Relaxed crystal structures

Li2MnSiO4 (I-42m), relaxed in r2SCAN+U:
{"group": "I-42m", "cell": {"a": 4.475, "c": 8.301}, "sites": [["Si", "2a", 0, 0, 0], ["Mn", "2b", 0, 0, 0.5], ["Li", "4d", 0, 0.5, 0.25], ["O", "8i", 0.2106, 0.2106, 0.1152]]}
